Relaxed structures: Fm-3m Cu(100) on Pm-3m LaAlO3(100)

9 cells of Cu(100) on 4 of LaAlO3(100), with [01-1] along [010]; the film is strained by −0.3% and −0.3% in the plane and +0.4% along its normal. The learned potential PET-MAD placed the film on the substrate, for up to three pairs of terminations. DFT then relaxed up to 6 Å on each side of the interface, with the rest of the substrate held and the rest of the film rigid, and the same atoms of each slab alone.

The strained slab of Fm-3m Cu(100) alone (Cu63), relaxed in r2SCAN+rVV10:
63
Lattice="7.5497 0 0 0 7.5497 0 0 0 24" pbc="T T F"
Cu 0.646 0.011 6.673
Cu 3.163 0.013 6.673
Cu 5.679 0.012 6.673
Cu 0.645 2.528 6.673
Cu 3.162 2.529 6.673
Cu 5.679 2.529 6.673
Cu 0.645 5.045 6.673
Cu 3.162 5.046 6.673
Cu 5.679 5.045 6.673
Cu 1.904 1.27 8.408
Cu 4.421 1.271 8.408
Cu 6.937 1.27 8.408
Cu 1.904 3.787 8.408
Cu 4.42 3.787 8.408
Cu 6.937 3.787 8.408
Cu 1.904 6.303 8.408
Cu 4.421 6.304 8.408
Cu 6.937 6.303 8.408
Cu 0.646 0.012 10.197
Cu 3.162 0.012 10.197
Cu 5.679 0.012 10.197
Cu 0.646 2.529 10.197
Cu 3.162 2.529 10.197
Cu 5.679 2.529 10.197
Cu 0.646 5.045 10.197
Cu 3.162 5.045 10.197
Cu 5.679 5.045 10.197
Cu 1.904 1.27 12.001
Cu 4.42 1.27 12.001
Cu 6.937 1.27 12.001
Cu 1.904 3.787 12.001
Cu 4.42 3.787 12.001
Cu 6.937 3.787 12.001
Cu 1.904 6.304 12.001
Cu 4.42 6.304 12.001
Cu 6.937 6.304 12.001
Cu 0.646 0.013 13.762
Cu 3.163 0.013 13.762
Cu 5.679 0.013 13.762
Cu 0.646 2.53 13.762
Cu 3.163 2.53 13.762
Cu 5.679 2.53 13.762
Cu 0.646 5.046 13.762
Cu 3.163 5.046 13.762
Cu 5.679 5.046 13.762
Cu 1.903 1.269 15.547
Cu 4.42 1.269 15.547
Cu 6.936 1.269 15.547
Cu 1.903 3.786 15.547
Cu 4.42 3.786 15.547
Cu 6.936 3.786 15.547
Cu 1.903 6.302 15.547
Cu 4.42 6.302 15.547
Cu 6.936 6.302 15.547
Cu 0.646 0.011 17.272
Cu 3.162 0.011 17.272
Cu 5.679 0.011 17.272
Cu 0.646 2.527 17.272
Cu 3.162 2.527 17.272
Cu 5.679 2.527 17.272
Cu 0.646 5.044 17.272
Cu 3.162 5.044 17.272
Cu 5.679 5.044 17.272

The interface (Al20Cu63La20O60), relaxed in r2SCAN+rVV10:
163
Lattice="7.5497 0 0 0 7.5497 0 0 0 44.8" pbc="T T F"
O 5.663 3.775 6.844
O 1.887 1.883 8.15
La 3.934 3.773 8.138
La 7.397 3.777 8.136
O 1.878 5.673 8.151
O 5.656 1.515 8.299
O 5.662 6.032 8.3
La 3.807 -0.001 8.418
La 7.521 7.549 8.418
O 5.663 3.773 9.93
O 1.889 0 10.116
O 0 1.873 10.131
Al 1.887 1.929 10.081
O 3.774 1.874 10.134
Al 1.886 5.62 10.082
O 0 5.674 10.136
O 3.774 5.673 10.132
Al 5.662 1.863 10.16
O 1.887 3.775 10.216
Al 5.662 5.685 10.16
O 5.662 7.548 10.422
O 1.886 1.855 12.03
O 5.664 2.01 12.032
La 0.015 3.777 12.023
La 3.756 3.777 12.021
O 5.661 5.537 12.031
O 1.888 5.694 12.03
La 0.033 0.003 12.054
La 3.739 0.002 12.053
O 1.887 0 13.919
O 5.662 0 13.919
O 0 1.887 13.919
Al 1.887 1.887 13.919
O 3.775 1.887 13.919
Al 5.662 1.887 13.919
O 1.887 3.775 13.919
O 5.662 3.775 13.919
O 0 5.662 13.919
Al 1.887 5.662 13.919
O 3.775 5.662 13.919
Al 5.662 5.662 13.919
La 0 0 15.806
La 3.775 0 15.806
O 1.887 1.887 15.806
O 5.662 1.887 15.806
La 0 3.775 15.806
La 3.775 3.775 15.806
O 1.887 5.662 15.806
O 5.662 5.662 15.806
O 1.887 0 17.693
O 5.662 0 17.693
O 0 1.887 17.693
Al 1.887 1.887 17.693
O 3.775 1.887 17.693
Al 5.662 1.887 17.693
O 1.887 3.775 17.693
O 5.662 3.775 17.693
O 0 5.662 17.693
Al 1.887 5.662 17.693
O 3.775 5.662 17.693
Al 5.662 5.662 17.693
La 0 0 19.581
La 3.775 0 19.581
O 1.887 1.887 19.581
O 5.662 1.887 19.581
La 0 3.775 19.581
La 3.775 3.775 19.581
O 1.887 5.662 19.581
O 5.662 5.662 19.581
O 5.673 3.774 21.34
O 1.897 0 21.405
Al 1.887 1.872 21.454
O 3.775 1.883 21.475
Al 5.662 1.919 21.481
O 7.548 1.863 21.476
O 1.879 3.775 21.513
Al 5.662 5.63 21.481
Al 1.887 5.677 21.454
O 3.775 5.666 21.475
O 7.549 5.686 21.475
O 5.653 0 21.615
La 0.06 0 23.369
La 3.715 0 23.37
O 1.887 1.779 23.358
O 5.662 2.164 23.401
La 0.052 3.775 23.366
La 3.721 3.775 23.366
O 5.662 5.385 23.401
O 1.887 5.77 23.356
O 5.665 7.548 24.894
O 1.889 3.775 25.029
Al 5.662 1.721 25.191
Al 1.887 1.921 25.225
O 3.84 1.991 25.218
O 7.484 1.996 25.218
Al 1.887 5.628 25.223
O 3.84 5.556 25.216
O 7.484 5.551 25.218
Al 5.662 5.826 25.192
O 1.885 -0.001 25.29
Cu 4.374 2.487 27.325
Cu 6.953 2.487 27.324
Cu 4.377 5.028 27.322
Cu 6.949 5.029 27.321
Cu 1.886 7.531 27.377
Cu 4.429 7.531 27.497
Cu 6.893 7.532 27.496
Cu 1.889 2.526 27.677
Cu 1.888 4.977 27.665
Cu 5.663 3.756 29.076
Cu 0.61 1.218 29.225
Cu 3.166 1.218 29.226
Cu 5.662 1.278 29.176
Cu 5.663 6.235 29.176
Cu 0.612 6.289 29.22
Cu 3.163 6.288 29.221
Cu 0.551 3.756 29.256
Cu 3.225 3.756 29.256
Cu 1.888 2.496 30.993
Cu 4.426 2.495 31
Cu 6.9 2.495 31
Cu 1.888 5.013 30.993
Cu 4.426 5.015 31
Cu 6.9 5.015 30.999
Cu 1.887 7.528 31.005
Cu 4.421 7.529 30.996
Cu 6.904 7.529 30.996
Cu 0.63 1.238 32.8
Cu 3.146 1.238 32.8
Cu 5.663 1.238 32.8
Cu 0.63 3.754 32.8
Cu 3.146 3.754 32.8
Cu 5.663 3.754 32.8
Cu 0.63 6.271 32.8
Cu 3.146 6.271 32.8
Cu 5.663 6.271 32.8
Cu 1.889 2.497 34.562
Cu 4.405 2.497 34.562
Cu 6.922 2.497 34.562
Cu 1.889 5.013 34.562
Cu 4.405 5.013 34.562
Cu 6.922 5.013 34.562
Cu 1.889 7.53 34.562
Cu 4.405 7.53 34.562
Cu 6.922 7.53 34.562
Cu 0.629 1.236 36.346
Cu 3.146 1.236 36.346
Cu 5.662 1.236 36.346
Cu 0.629 3.753 36.346
Cu 3.146 3.753 36.346
Cu 5.662 3.753 36.346
Cu 0.629 6.269 36.346
Cu 3.146 6.269 36.346
Cu 5.662 6.269 36.346
Cu 1.888 2.495 38.071
Cu 4.405 2.495 38.071
Cu 6.921 2.495 38.071
Cu 1.888 5.011 38.071
Cu 4.405 5.011 38.071
Cu 6.921 5.011 38.071
Cu 1.888 7.528 38.071
Cu 4.405 7.528 38.071
Cu 6.921 7.528 38.071

The interface (Al20Cu63La20O60), relaxed in r2SCAN+rVV10:
163
Lattice="7.5497 0 0 0 7.5497 0 0 0 44.8" pbc="T T F"
O 5.934 1.886 6.564
O 5.935 5.662 6.565
La 7.214 0.001 6.775
La 7.213 3.775 6.775
O 1.81 0 8.256
O 1.813 3.774 8.257
O 0.097 1.887 8.411
Al 5.506 1.888 8.408
O 0.097 5.66 8.41
Al 5.505 5.664 8.407
O 5.719 0 8.549
O 5.716 3.775 8.548
Al 1.943 1.887 8.594
O 3.734 1.888 8.649
Al 1.943 5.662 8.593
O 3.733 5.665 8.648
La 3.81 0.002 10.339
La 3.811 3.779 10.338
La 7.515 0.005 10.373
O 1.842 1.884 10.395
O 5.708 1.887 10.361
La 7.513 3.778 10.373
O 1.843 5.661 10.394
O 5.706 5.66 10.361
O 1.887 0 12.259
O 5.662 0 12.259
O 0 1.887 12.259
Al 1.887 1.887 12.259
O 3.775 1.887 12.259
Al 5.662 1.887 12.259
O 1.887 3.775 12.259
O 5.662 3.775 12.259
O 0 5.662 12.259
Al 1.887 5.662 12.259
O 3.775 5.662 12.259
Al 5.662 5.662 12.259
La 0 0 14.146
La 3.775 0 14.146
O 1.887 1.887 14.146
O 5.662 1.887 14.146
La 0 3.775 14.146
La 3.775 3.775 14.146
O 1.887 5.662 14.146
O 5.662 5.662 14.146
O 1.887 0 16.034
O 5.662 0 16.034
O 0 1.887 16.034
Al 1.887 1.887 16.034
O 3.775 1.887 16.034
Al 5.662 1.887 16.034
O 1.887 3.775 16.034
O 5.662 3.775 16.034
O 0 5.662 16.034
Al 1.887 5.662 16.034
O 3.775 5.662 16.034
Al 5.662 5.662 16.034
La 0 0 17.921
La 3.775 0 17.921
O 1.887 1.887 17.921
O 5.662 1.887 17.921
La 0 3.775 17.921
La 3.775 3.775 17.921
O 1.887 5.662 17.921
O 5.662 5.662 17.921
O 1.914 0 19.819
O 5.633 0 19.794
O 0.007 1.859 19.831
Al 1.884 1.885 19.816
O 3.767 1.918 19.787
Al 5.666 1.885 19.8
O 1.859 3.775 19.837
O 5.692 3.775 19.804
O 3.767 5.632 19.787
O 0.007 5.69 19.831
Al 1.884 5.665 19.816
Al 5.666 5.665 19.8
La 0.049 0 21.75
La 3.738 0 21.678
O 1.951 1.868 21.735
O 5.6 1.878 21.669
La 0.035 3.775 21.746
La 3.738 3.775 21.664
O 1.951 5.681 21.736
O 5.6 5.671 21.669
O 7.509 1.893 23.446
O 7.508 5.656 23.446
Al 5.727 1.878 23.46
O 1.961 3.775 23.521
Al 5.727 5.671 23.46
O 1.94 0 23.586
O 5.596 0 23.727
Al 1.729 1.901 23.708
O 3.881 1.877 23.72
O 5.596 3.775 23.69
Al 1.728 5.649 23.708
O 3.88 5.672 23.72
La 3.655 3.775 25.235
La 3.591 0 25.271
O 2.113 1.945 25.579
O 2.113 5.604 25.579
Cu 1.675 2.413 27.441
Cu 1.675 5.135 27.441
Cu 6.706 2.506 27.702
Cu 6.706 5.041 27.702
Cu 1.706 7.549 27.833
Cu 6.738 7.548 27.764
Cu 4.28 2.481 27.895
Cu 4.28 5.067 27.895
Cu 4.288 7.549 28.005
Cu 0.507 3.773 29.348
Cu 2.907 3.774 29.419
Cu 0.469 1.295 29.474
Cu 2.933 1.286 29.536
Cu 5.542 3.773 29.535
Cu 0.469 6.252 29.474
Cu 2.933 6.262 29.536
Cu 5.556 1.273 29.584
Cu 5.556 6.274 29.584
Cu 1.715 2.532 31.285
Cu 4.23 2.529 31.282
Cu 6.788 2.533 31.299
Cu 1.715 5.015 31.285
Cu 4.23 5.018 31.282
Cu 6.788 5.014 31.299
Cu 1.714 7.548 31.298
Cu 4.237 7.548 31.291
Cu 6.786 7.548 31.306
Cu 0.47 1.257 33.095
Cu 2.987 1.257 33.095
Cu 5.503 1.257 33.095
Cu 0.47 3.773 33.095
Cu 2.987 3.773 33.095
Cu 5.503 3.773 33.095
Cu 0.47 6.29 33.095
Cu 2.987 6.29 33.095
Cu 5.503 6.29 33.095
Cu 1.729 0 34.857
Cu 4.246 0 34.857
Cu 6.762 0 34.857
Cu 1.729 2.516 34.857
Cu 4.246 2.516 34.857
Cu 6.762 2.516 34.857
Cu 1.729 5.033 34.857
Cu 4.246 5.033 34.857
Cu 6.762 5.033 34.857
Cu 0.469 1.256 36.641
Cu 2.986 1.256 36.641
Cu 5.503 1.256 36.641
Cu 0.469 3.772 36.641
Cu 2.986 3.772 36.641
Cu 5.503 3.772 36.641
Cu 0.469 6.289 36.641
Cu 2.986 6.289 36.641
Cu 5.503 6.289 36.641
Cu 1.729 2.514 38.366
Cu 4.245 2.514 38.366
Cu 6.762 2.514 38.366
Cu 1.729 5.03 38.366
Cu 4.245 5.03 38.366
Cu 6.762 5.03 38.366
Cu 1.729 7.547 38.366
Cu 4.245 7.547 38.366
Cu 6.762 7.547 38.366
